Relaxed structures from a DFT study of CH2OH adsorbed on Co/Si-terminated CoSi2(110)

They can include metastable forms and reference structures, such as a clean host or a free molecule. Learned potentials proposed many of the starting structures, and made any amorphous part.

A slab (CCo30H3OSi60), relaxed in rev-vdW-DF2 with the first 54 atoms held:
95
Lattice="11.3475 0 0 -3.7825 10.6985 0 0 0 22.5" pbc="T T F"
Co 0 0 6
Si 6.935 0.446 6
Si 9.456 1.337 6
Co 5.043 1.783 6
Si 0.63 2.229 6
Si 3.152 3.12 6
Co -1.261 3.566 6
Si 5.674 4.012 6
Si 8.195 4.904 6
Co 3.783 5.349 6
Si -0.63 5.795 6
Si 1.891 6.687 6
Co -2.522 7.132 6
Si 4.413 7.578 6
Si 6.935 8.47 6
Co 2.522 8.915 6
Si -1.891 9.361 6
Si 0.63 10.253 6
Si 1.261 0.446 7.891
Co 8.195 0.892 7.891
Si 3.783 1.337 7.891
Si 6.304 2.229 7.891
Co 1.891 2.675 7.891
Si 8.826 3.12 7.891
Si 0 4.012 7.891
Co 6.935 4.458 7.891
Si 2.522 4.904 7.891
Si 5.043 5.795 7.891
Co 0.63 6.241 7.891
Si 7.565 6.687 7.891
Si -1.261 7.578 7.891
Co 5.674 8.024 7.891
Si 1.261 8.47 7.891
Si 3.782 9.361 7.891
Co -0.63 9.807 7.891
Si 6.304 10.253 7.891
Co 0 0 9.783
Si 6.935 0.446 9.783
Si 9.456 1.337 9.783
Co 5.043 1.783 9.783
Si 0.63 2.229 9.783
Si 3.152 3.12 9.783
Co -1.261 3.566 9.783
Si 5.674 4.012 9.783
Si 8.195 4.904 9.783
Co 3.783 5.349 9.783
Si -0.63 5.795 9.783
Si 1.891 6.687 9.783
Co -2.522 7.132 9.783
Si 4.413 7.578 9.783
Si 6.935 8.47 9.783
Co 2.522 8.915 9.783
Si -1.891 9.361 9.783
Si 0.63 10.253 9.783
Co 8.166 0.879 11.595
Co 1.913 2.681 11.6
Co 6.966 4.449 11.629
Si 5.088 5.806 11.644
Si 7.531 6.677 11.627
Co 5.667 8.05 11.636
Si 1.236 0.478 11.704
Si 3.793 1.342 11.708
Si 6.287 2.224 11.702
Si 8.821 3.086 11.675
Si 0.015 3.979 11.714
Si 2.55 4.894 11.701
Si -1.278 7.577 11.716
Si 1.226 8.481 11.677
Si 3.763 9.353 11.691
Co -0.664 9.816 11.662
Si 6.287 10.289 11.69
Co 0.614 6.226 11.772
Co 10.106 3.304 13.524
Co 3.944 5.313 13.494
Si -0.816 5.683 13.527
Si 2.066 6.687 13.466
Co 8.668 7.133 13.473
Co 2.513 8.915 13.525
Si -2.036 9.389 13.513
Si 0.627 10.241 13.539
Co 11.252 0.199 13.571
Si 6.915 0.45 13.556
Co 5.037 1.794 13.571
Si 0.84 2.329 13.624
Si 3.145 3.129 13.558
Si 5.822 3.986 13.589
Si 8.232 4.782 13.621
Si 4.443 7.575 13.588
Si 6.883 8.607 13.564
Si 9.186 1.21 13.653
H 1.697 5 15.126
O 1.428 5.958 15.175
C -0.055 6.063 15.264
H -0.238 7.106 15.559
H -0.393 5.389 16.063

A slab (CCo30H3OSi60), relaxed in rev-vdW-DF2 with the first 54 atoms held:
95
Lattice="11.3475 0 0 -3.7825 10.6985 0 0 0 22.5" pbc="T T F"
Co 0 0 6
Si 6.935 0.446 6
Si 9.456 1.337 6
Co 5.043 1.783 6
Si 0.63 2.229 6
Si 3.152 3.12 6
Co -1.261 3.566 6
Si 5.674 4.012 6
Si 8.195 4.904 6
Co 3.783 5.349 6
Si -0.63 5.795 6
Si 1.891 6.687 6
Co -2.522 7.132 6
Si 4.413 7.578 6
Si 6.935 8.47 6
Co 2.522 8.915 6
Si -1.891 9.361 6
Si 0.63 10.253 6
Si 1.261 0.446 7.891
Co 8.195 0.892 7.891
Si 3.783 1.337 7.891
Si 6.304 2.229 7.891
Co 1.891 2.675 7.891
Si 8.826 3.12 7.891
Si 0 4.012 7.891
Co 6.935 4.458 7.891
Si 2.522 4.904 7.891
Si 5.043 5.795 7.891
Co 0.63 6.241 7.891
Si 7.565 6.687 7.891
Si -1.261 7.578 7.891
Co 5.674 8.024 7.891
Si 1.261 8.47 7.891
Si 3.782 9.361 7.891
Co -0.63 9.807 7.891
Si 6.304 10.253 7.891
Co 0 0 9.783
Si 6.935 0.446 9.783
Si 9.456 1.337 9.783
Co 5.043 1.783 9.783
Si 0.63 2.229 9.783
Si 3.152 3.12 9.783
Co -1.261 3.566 9.783
Si 5.674 4.012 9.783
Si 8.195 4.904 9.783
Co 3.783 5.349 9.783
Si -0.63 5.795 9.783
Si 1.891 6.687 9.783
Co -2.522 7.132 9.783
Si 4.413 7.578 9.783
Si 6.935 8.47 9.783
Co 2.522 8.915 9.783
Si -1.891 9.361 9.783
Si 0.63 10.253 9.783
Co 8.229 0.878 11.622
Co 6.928 4.467 11.625
Co 5.654 8.014 11.608
Co -0.632 9.813 11.6
Si 3.81 1.318 11.693
Si 6.326 2.219 11.68
Co 1.87 2.648 11.742
Si 8.811 3.112 11.663
Si -0.011 4.032 11.684
Si 2.511 4.909 11.677
Si 5.027 5.793 11.693
Co 0.621 6.258 11.658
Si 7.561 6.702 11.691
Si -1.283 7.591 11.698
Si 1.267 8.495 11.701
Si 3.77 9.362 11.699
Si 6.34 10.226 11.733
Si 1.224 0.407 11.775
Si 3.293 3.16 13.419
Co 10.029 3.566 13.503
Si 8.172 4.952 13.537
Si -0.706 5.792 13.521
Si 1.91 6.705 13.509
Si 7.03 0.464 13.564
Si 9.447 1.307 13.559
Co 5.105 1.766 13.554
Si 0.554 2.224 13.58
Si 5.715 4.022 13.552
Co 3.781 5.363 13.555
Co 8.778 7.205 13.576
Si 4.415 7.606 13.56
Si 6.774 8.363 13.582
Co 2.516 8.95 13.568
Si -1.741 9.36 13.559
Si 0.582 10.245 13.568
Co 7.556 10.509 13.67
H 2.143 1.359 15.41
C 1.094 1.686 15.384
O 0.315 0.476 15.674
H 10.774 0.749 15.983
H 0.928 2.446 16.163

A slab (CCo30H3OSi60), relaxed in rev-vdW-DF2 with the first 54 atoms held:
95
Lattice="11.3475 0 0 -3.7825 10.6985 0 0 0 22.5" pbc="T T F"
Co 0 0 6
Si 6.935 0.446 6
Si 9.456 1.337 6
Co 5.043 1.783 6
Si 0.63 2.229 6
Si 3.152 3.12 6
Co -1.261 3.566 6
Si 5.674 4.012 6
Si 8.195 4.904 6
Co 3.783 5.349 6
Si -0.63 5.795 6
Si 1.891 6.687 6
Co -2.522 7.132 6
Si 4.413 7.578 6
Si 6.935 8.47 6
Co 2.522 8.915 6
Si -1.891 9.361 6
Si 0.63 10.253 6
Si 1.261 0.446 7.891
Co 8.195 0.892 7.891
Si 3.783 1.337 7.891
Si 6.304 2.229 7.891
Co 1.891 2.675 7.891
Si 8.826 3.12 7.891
Si 0 4.012 7.891
Co 6.935 4.458 7.891
Si 2.522 4.904 7.891
Si 5.043 5.795 7.891
Co 0.63 6.241 7.891
Si 7.565 6.687 7.891
Si -1.261 7.578 7.891
Co 5.674 8.024 7.891
Si 1.261 8.47 7.891
Si 3.782 9.361 7.891
Co -0.63 9.807 7.891
Si 6.304 10.253 7.891
Co 0 0 9.783
Si 6.935 0.446 9.783
Si 9.456 1.337 9.783
Co 5.043 1.783 9.783
Si 0.63 2.229 9.783
Si 3.152 3.12 9.783
Co -1.261 3.566 9.783
Si 5.674 4.012 9.783
Si 8.195 4.904 9.783
Co 3.783 5.349 9.783
Si -0.63 5.795 9.783
Si 1.891 6.687 9.783
Co -2.522 7.132 9.783
Si 4.413 7.578 9.783
Si 6.935 8.47 9.783
Co 2.522 8.915 9.783
Si -1.891 9.361 9.783
Si 0.63 10.253 9.783
Co 1.896 2.65 11.644
Si 0.031 4.021 11.632
Co 0.6 6.248 11.636
Co 5.652 8.02 11.595
Co -0.604 9.813 11.597
Si 1.276 0.408 11.691
Co 8.227 0.883 11.651
Si 3.794 1.338 11.681
Si 6.338 2.215 11.68
Si 8.842 3.121 11.716
Si 2.482 4.893 11.65
Si 5.015 5.81 11.697
Si 7.547 6.723 11.709
Si -1.259 7.607 11.678
Si 1.28 8.473 11.703
Si 3.771 9.357 11.71
Si 6.327 10.223 11.707
Co 6.951 4.477 11.775
Si 5.511 3.99 13.438
Si 6.948 0.463 13.539
Si 9.58 1.306 13.52
Co 5.038 1.758 13.514
Co -1.113 3.566 13.475
Si 8.356 5.021 13.534
Co 3.643 5.369 13.5
Co -2.547 7.381 13.525
Si 4.417 7.568 13.546
Si 0.666 2.092 13.558
Si 3.135 3.107 13.594
Si -0.675 5.903 13.618
Si 1.769 6.708 13.579
Si 6.723 8.374 13.62
Co 2.528 8.906 13.575
Si -1.636 9.481 13.647
Si 0.64 10.232 13.562
Co -3.693 10.507 13.572
O 6.203 4.468 15.205
C 7.684 4.559 15.295
H 8.073 3.576 15.601
H 5.826 3.88 15.896
H 7.921 5.321 16.051

A slab (CCo30H3OSi60), relaxed in rev-vdW-DF2 with the first 54 atoms held:
95
Lattice="11.3475 0 0 -3.7825 10.6985 0 0 0 22.5" pbc="T T F"
Co 0 0 6
Si 6.935 0.446 6
Si 9.456 1.337 6
Co 5.043 1.783 6
Si 0.63 2.229 6
Si 3.152 3.12 6
Co -1.261 3.566 6
Si 5.674 4.012 6
Si 8.195 4.904 6
Co 3.783 5.349 6
Si -0.63 5.795 6
Si 1.891 6.687 6
Co -2.522 7.132 6
Si 4.413 7.578 6
Si 6.935 8.47 6
Co 2.522 8.915 6
Si -1.891 9.361 6
Si 0.63 10.253 6
Si 1.261 0.446 7.891
Co 8.195 0.892 7.891
Si 3.783 1.337 7.891
Si 6.304 2.229 7.891
Co 1.891 2.675 7.891
Si 8.826 3.12 7.891
Si 0 4.012 7.891
Co 6.935 4.458 7.891
Si 2.522 4.904 7.891
Si 5.043 5.795 7.891
Co 0.63 6.241 7.891
Si 7.565 6.687 7.891
Si -1.261 7.578 7.891
Co 5.674 8.024 7.891
Si 1.261 8.47 7.891
Si 3.782 9.361 7.891
Co -0.63 9.807 7.891
Si 6.304 10.253 7.891
Co 0 0 9.783
Si 6.935 0.446 9.783
Si 9.456 1.337 9.783
Co 5.043 1.783 9.783
Si 0.63 2.229 9.783
Si 3.152 3.12 9.783
Co -1.261 3.566 9.783
Si 5.674 4.012 9.783
Si 8.195 4.904 9.783
Co 3.783 5.349 9.783
Si -0.63 5.795 9.783
Si 1.891 6.687 9.783
Co -2.522 7.132 9.783
Si 4.413 7.578 9.783
Si 6.935 8.47 9.783
Co 2.522 8.915 9.783
Si -1.891 9.361 9.783
Si 0.63 10.253 9.783
Co 1.873 2.686 11.622
Co 0.622 6.252 11.621
Co 5.68 8.017 11.596
Co -0.602 9.793 11.62
Si 1.28 0.435 11.678
Si 3.753 1.329 11.652
Si 6.289 2.258 11.672
Si 8.823 3.128 11.683
Si -0.015 4.024 11.693
Co 6.933 4.474 11.662
Si 2.517 4.921 11.694
Si 5.021 5.798 11.696
Si 7.579 6.706 11.705
Si -1.274 7.581 11.698
Si 1.302 8.467 11.741
Si 3.77 9.33 11.731
Si 6.329 10.228 11.697
Co 8.176 0.872 11.773
Si 6.779 0.431 13.515
Si 9.594 1.374 13.458
Co 4.96 1.79 13.485
Si 3.104 3.16 13.542
Si 5.601 3.997 13.507
Si 8.222 4.919 13.515
Si 4.534 7.555 13.535
Co -3.716 10.667 13.544
Si 0.667 2.227 13.562
Co -1.25 3.585 13.56
Co 3.747 5.392 13.573
Si -0.611 5.834 13.555
Si 1.793 6.649 13.565
Co -2.52 7.163 13.574
Si 6.883 8.443 13.562
Si -1.788 9.372 13.568
Si 0.593 10.221 13.582
Co 2.56 8.811 13.665
H 5.304 9.772 15.179
C 3.422 10.362 15.269
H 3.011 9.296 15.424
O 4.773 10.444 15.669
H 6.606 0.244 15.989

A slab (CCo30H3OSi60), relaxed in rev-vdW-DF2 with the first 54 atoms held:
95
Lattice="11.3475 0 0 -3.7825 10.6985 0 0 0 22.5" pbc="T T F"
Co 0 0 6
Si 6.935 0.446 6
Si 9.456 1.337 6
Co 5.043 1.783 6
Si 0.63 2.229 6
Si 3.152 3.12 6
Co -1.261 3.566 6
Si 5.674 4.012 6
Si 8.195 4.904 6
Co 3.783 5.349 6
Si -0.63 5.795 6
Si 1.891 6.687 6
Co -2.522 7.132 6
Si 4.413 7.578 6
Si 6.935 8.47 6
Co 2.522 8.915 6
Si -1.891 9.361 6
Si 0.63 10.253 6
Si 1.261 0.446 7.891
Co 8.195 0.892 7.891
Si 3.783 1.337 7.891
Si 6.304 2.229 7.891
Co 1.891 2.675 7.891
Si 8.826 3.12 7.891
Si 0 4.012 7.891
Co 6.935 4.458 7.891
Si 2.522 4.904 7.891
Si 5.043 5.795 7.891
Co 0.63 6.241 7.891
Si 7.565 6.687 7.891
Si -1.261 7.578 7.891
Co 5.674 8.024 7.891
Si 1.261 8.47 7.891
Si 3.782 9.361 7.891
Co -0.63 9.807 7.891
Si 6.304 10.253 7.891
Co 0 0 9.783
Si 6.935 0.446 9.783
Si 9.456 1.337 9.783
Co 5.043 1.783 9.783
Si 0.63 2.229 9.783
Si 3.152 3.12 9.783
Co -1.261 3.566 9.783
Si 5.674 4.012 9.783
Si 8.195 4.904 9.783
Co 3.783 5.349 9.783
Si -0.63 5.795 9.783
Si 1.891 6.687 9.783
Co -2.522 7.132 9.783
Si 4.413 7.578 9.783
Si 6.935 8.47 9.783
Co 2.522 8.915 9.783
Si -1.891 9.361 9.783
Si 0.63 10.253 9.783
Co 8.211 0.913 11.638
Co 6.913 4.46 11.61
Co 0.631 6.243 11.601
Co 5.676 8.018 11.627
Si 1.267 0.421 11.68
Si 3.783 1.322 11.675
Si 6.302 2.229 11.689
Co 1.857 2.676 11.744
Si 8.831 3.161 11.727
Si 2.518 4.928 11.689
Si 5.029 5.793 11.691
Si 7.574 6.68 11.692
Si -1.272 7.561 11.696
Si 1.287 8.46 11.701
Si 3.783 9.37 11.686
Co -0.625 9.788 11.653
Si 6.292 10.246 11.662
Si -0.053 4.022 11.773
Si 3.287 3.155 13.421
Si 6.974 0.437 13.544
Si 9.456 1.355 13.54
Co 5.07 1.769 13.549
Si 4.455 7.599 13.53
Si 6.948 8.423 13.54
Si -1.936 9.331 13.524
Si 0.655 10.25 13.502
Co 7.528 10.661 13.503
Si 0.568 2.186 13.588
Si 5.695 4.034 13.576
Si 8.025 4.896 13.573
Co 3.784 5.379 13.558
Si -0.528 5.903 13.55
Si 1.846 6.664 13.573
Co 8.833 7.065 13.578
Co 2.55 8.905 13.567
Co 9.966 3.692 13.66
C 0.676 2.951 15.383
H 1.354 3.819 15.402
O -0.699 3.409 15.639
H 0.967 2.227 16.159
H -0.667 4.236 16.155
